Relaxed crystal structures

Al2CTe (Pna21), relaxed in r2SCAN:
{"group": "Pna2_1", "cell": {"a": 6.368, "b": 7.64, "c": 6.138}, "sites": [["Al", "4a", 0.0407, 0.068, 0.315], ["Al", "4a", 0.3546, 0.1806, 0.9398], ["C", "4a", 0.056, 0.1274, 0.0009], ["Te", "4a", 0.0797, 0.6236, 0.0024]]}
